Relaxed structures from a DFT study of cyclo[CH(SiH2)CHCHCHCH] adsorbed on Sc/Si-terminated ScSi(010) (axes c < a < b)

They can include metastable forms and reference structures, such as a clean host or a free molecule. Learned potentials proposed many of the starting structures, and made any amorphous part.

A slab (C5H7Sc32Si33), relaxed in rev-vdW-DF2 with the first 32 atoms held:
77
Lattice="10.8048 0 0 -0.896 10.7675 0 0 0 25" pbc="T T F"
Sc 0.619 0.673 6
Sc 6.022 0.673 6
Sc 3.096 3.365 6
Sc 8.499 3.365 6
Sc 0.171 6.057 6
Sc 5.574 6.057 6
Sc 2.648 8.749 6
Sc 8.051 8.749 6
Si 3.321 0.673 6.562
Si 8.723 0.673 6.562
Si 0.395 3.365 6.562
Si 5.798 3.365 6.562
Si 2.873 6.057 6.562
Si 8.275 6.057 6.562
Si -0.053 8.749 6.562
Si 5.35 8.749 6.562
Si 4.559 2.019 8.182
Si 9.961 2.019 8.182
Si 1.634 4.711 8.182
Si 7.036 4.711 8.182
Si 4.111 7.403 8.182
Si 9.514 7.403 8.182
Si 1.186 10.095 8.182
Si 6.588 10.095 8.182
Sc 1.858 2.019 8.744
Sc 7.26 2.019 8.744
Sc 4.335 4.711 8.744
Sc 9.738 4.711 8.744
Sc 1.41 7.403 8.744
Sc 6.812 7.403 8.744
Sc 3.887 10.095 8.744
Sc 9.289 10.095 8.744
Sc 4.549 2.01 10.937
Sc 9.968 2.013 10.947
Sc 7.034 4.716 10.937
Sc 4.115 7.404 10.931
Sc 9.524 7.41 10.926
Sc 1.2 10.089 10.92
Sc 1.634 4.704 10.954
Sc 6.593 10.099 10.953
Si 1.862 2.024 11.51
Si 7.229 1.998 11.477
Si 4.322 4.705 11.506
Si 9.767 4.745 11.498
Si 1.411 7.386 11.5
Si 6.816 7.413 11.501
Si 3.901 10.096 11.51
Si 9.292 10.094 11.477
Si 8.471 3.395 12.989
Si 0.655 0.61 13.056
Si 5.568 6.06 13.148
Si 6.043 0.667 13.184
Si 3.07 3.365 13.163
Si 0.188 6.043 13.17
Si 2.66 8.742 13.159
Si 8.059 8.786 13.158
Sc 3.323 0.669 13.586
Sc 5.778 3.354 13.615
Sc 2.873 6.058 13.594
Sc 8.276 6.09 13.606
Sc -0.04 8.728 13.563
Sc 5.358 8.746 13.594
Sc 8.827 0.777 13.696
Sc 0.283 3.219 13.9
Si 7.976 3.862 15.229
H 6.485 3.528 15.644
H 8.044 5.39 15.613
C 9.922 1.808 15.664
H 9.449 0.836 15.94
H 1.237 1.058 16.047
C 0.555 1.902 15.991
C -0.318 4.016 16.239
C 9.289 3.069 16.309
C 0.853 3.231 16.317
H 1.858 3.612 16.51
H -0.377 5.062 16.535
H 8.955 2.891 17.362

A slab (C5H7Sc32Si33), relaxed in rev-vdW-DF2 with the first 32 atoms held:
77
Lattice="10.8048 0 0 -0.896 10.7675 0 0 0 25" pbc="T T F"
Sc 0.619 0.673 6
Sc 6.022 0.673 6
Sc 3.096 3.365 6
Sc 8.499 3.365 6
Sc 0.171 6.057 6
Sc 5.574 6.057 6
Sc 2.648 8.749 6
Sc 8.051 8.749 6
Si 3.321 0.673 6.562
Si 8.723 0.673 6.562
Si 0.395 3.365 6.562
Si 5.798 3.365 6.562
Si 2.873 6.057 6.562
Si 8.275 6.057 6.562
Si -0.053 8.749 6.562
Si 5.35 8.749 6.562
Si 4.559 2.019 8.182
Si 9.961 2.019 8.182
Si 1.634 4.711 8.182
Si 7.036 4.711 8.182
Si 4.111 7.403 8.182
Si 9.514 7.403 8.182
Si 1.186 10.095 8.182
Si 6.588 10.095 8.182
Sc 1.858 2.019 8.744
Sc 7.26 2.019 8.744
Sc 4.335 4.711 8.744
Sc 9.738 4.711 8.744
Sc 1.41 7.403 8.744
Sc 6.812 7.403 8.744
Sc 3.887 10.095 8.744
Sc 9.289 10.095 8.744
Sc 9.96 2.021 10.936
Sc 1.647 4.706 10.939
Sc 7.038 4.71 10.936
Sc 4.102 7.375 10.94
Sc 9.507 7.416 10.939
Sc 1.159 10.084 10.94
Sc 4.556 2 10.955
Sc 6.569 10.091 10.955
Si 1.848 2.014 11.503
Si 7.278 2.038 11.473
Si 4.345 4.684 11.513
Si 9.745 4.72 11.46
Si 1.403 7.395 11.486
Si 6.807 7.393 11.503
Si 3.861 10.067 11.481
Si 9.261 10.102 11.513
Si 6.026 0.679 13.081
Si 8.524 3.392 13.085
Si 0.169 6.055 13.147
Si 2.616 8.714 13.149
Si 0.571 0.678 13.162
Si 3.11 3.348 13.162
Si 5.582 6.01 13.162
Si 8.032 8.762 13.162
Sc 3.274 0.634 13.607
Sc 0.393 3.378 13.561
Sc 2.867 6.049 13.58
Sc 8.287 6.056 13.561
Sc -0.06 8.743 13.58
Sc 5.314 8.701 13.607
Sc 8.656 0.709 13.704
Sc 5.839 3.303 13.704
Si 4.429 10.687 15.229
H 3.808 0.195 15.627
H 4.834 9.202 15.628
C 8.28 2.054 16.133
H 9.344 2.295 16.084
C 7.217 3.038 16.132
H 7.374 4.117 16.082
C 7.74 0.799 16.336
C 6.007 2.403 16.335
C 6.253 0.931 16.535
H 5.051 2.888 16.54
H 7.401 10.651 16.542
H 5.936 0.589 17.543

A slab (C5H7Sc32Si33), relaxed in rev-vdW-DF2 with the first 32 atoms held:
77
Lattice="10.8048 0 0 -0.896 10.7675 0 0 0 25" pbc="T T F"
Sc 0.619 0.673 6
Sc 6.022 0.673 6
Sc 3.096 3.365 6
Sc 8.499 3.365 6
Sc 0.171 6.057 6
Sc 5.574 6.057 6
Sc 2.648 8.749 6
Sc 8.051 8.749 6
Si 3.321 0.673 6.562
Si 8.723 0.673 6.562
Si 0.395 3.365 6.562
Si 5.798 3.365 6.562
Si 2.873 6.057 6.562
Si 8.275 6.057 6.562
Si -0.053 8.749 6.562
Si 5.35 8.749 6.562
Si 4.559 2.019 8.182
Si 9.961 2.019 8.182
Si 1.634 4.711 8.182
Si 7.036 4.711 8.182
Si 4.111 7.403 8.182
Si 9.514 7.403 8.182
Si 1.186 10.095 8.182
Si 6.588 10.095 8.182
Sc 1.858 2.019 8.744
Sc 7.26 2.019 8.744
Sc 4.335 4.711 8.744
Sc 9.738 4.711 8.744
Sc 1.41 7.403 8.744
Sc 6.812 7.403 8.744
Sc 3.887 10.095 8.744
Sc 9.289 10.095 8.744
Sc 4.556 2.036 10.937
Sc 9.969 2.003 10.938
Sc 1.633 4.708 10.94
Sc 7.022 4.717 10.937
Sc 4.115 7.409 10.937
Sc 9.509 7.399 10.937
Sc 1.189 10.1 10.932
Sc 6.604 10.092 10.941
Si 1.863 2.018 11.512
Si 7.26 2.02 11.477
Si 4.32 4.727 11.523
Si 9.731 4.702 11.466
Si 1.408 7.404 11.487
Si 6.813 7.406 11.513
Si 3.895 10.106 11.502
Si 9.306 10.079 11.523
Si 6.046 0.704 13.123
Si 8.496 3.362 13.143
Si 0.149 6.035 13.089
Si 2.642 8.747 13.078
Si 0.636 0.654 13.165
Si 3.09 3.378 13.178
Si 5.555 6.069 13.167
Si 8.071 8.741 13.178
Sc 3.36 0.649 13.643
Sc 8.724 0.678 13.582
Sc 0.379 3.358 13.559
Sc 5.803 3.366 13.578
Sc 8.27 6.042 13.559
Sc 5.325 8.789 13.65
Sc 2.829 6.111 13.691
Sc 0.014 8.711 13.688
H 3.785 0.225 15.602
Si 3.917 9.804 15.799
H 1.268 5.529 15.989
H -0.556 7.51 16.037
C 1.508 6.587 16.114
C 0.525 7.654 16.136
C 2.748 7.117 16.396
C 1.166 8.834 16.444
H 3.666 6.551 16.566
H 0.688 9.797 16.631
C 2.614 8.579 16.664
H 4.529 10.495 17.016
H 2.873 8.801 17.721

A slab (C5H7Sc32Si33), relaxed in rev-vdW-DF2 with the first 32 atoms held:
77
Lattice="10.8048 0 0 -0.896 10.7675 0 0 0 25" pbc="T T F"
Sc 0.619 0.673 6
Sc 6.022 0.673 6
Sc 3.096 3.365 6
Sc 8.499 3.365 6
Sc 0.171 6.057 6
Sc 5.574 6.057 6
Sc 2.648 8.749 6
Sc 8.051 8.749 6
Si 3.321 0.673 6.562
Si 8.723 0.673 6.562
Si 0.395 3.365 6.562
Si 5.798 3.365 6.562
Si 2.873 6.057 6.562
Si 8.275 6.057 6.562
Si -0.053 8.749 6.562
Si 5.35 8.749 6.562
Si 4.559 2.019 8.182
Si 9.961 2.019 8.182
Si 1.634 4.711 8.182
Si 7.036 4.711 8.182
Si 4.111 7.403 8.182
Si 9.514 7.403 8.182
Si 1.186 10.095 8.182
Si 6.588 10.095 8.182
Sc 1.858 2.019 8.744
Sc 7.26 2.019 8.744
Sc 4.335 4.711 8.744
Sc 9.738 4.711 8.744
Sc 1.41 7.403 8.744
Sc 6.812 7.403 8.744
Sc 3.887 10.095 8.744
Sc 9.289 10.095 8.744
Sc 4.557 2.017 10.947
Sc 9.958 2.021 10.93
Sc 1.639 4.713 10.945
Sc 7.042 4.704 10.929
Sc 4.115 7.399 10.935
Sc 9.515 7.404 10.943
Sc 1.18 10.096 10.938
Sc 6.585 10.089 10.946
Si 1.856 2.025 11.505
Si 7.257 2.007 11.495
Si 4.334 4.709 11.5
Si 9.749 4.715 11.494
Si 1.413 7.4 11.492
Si 6.815 7.404 11.501
Si 3.889 10.092 11.496
Si 9.282 10.095 11.501
Si 0.6 0.688 13.126
Si 5.598 6.032 13.104
Si 2.649 8.746 13.072
Si 6.02 0.66 13.164
Si 3.099 3.38 13.171
Si 8.503 3.36 13.151
Si 0.184 6.062 13.161
Si 8.045 8.744 13.171
Sc 3.299 0.645 13.635
Sc 8.718 0.674 13.581
Sc 0.392 3.371 13.582
Sc 5.808 3.352 13.573
Sc 8.289 6.046 13.569
Sc -0.021 8.777 13.634
Sc 2.901 6.106 13.668
Sc 5.313 8.716 13.666
H 0.356 8.981 15.673
H 5.872 7.449 15.908
Si 1.541 9.998 15.874
H 3.935 5.575 15.952
C 3.762 6.651 16.084
C 4.809 7.663 16.066
C 2.579 7.254 16.448
C 4.258 8.875 16.413
H 1.624 6.756 16.617
H 4.797 9.811 16.561
C 2.808 8.698 16.697
H 0.908 10.6 17.121
H 2.588 8.94 17.757
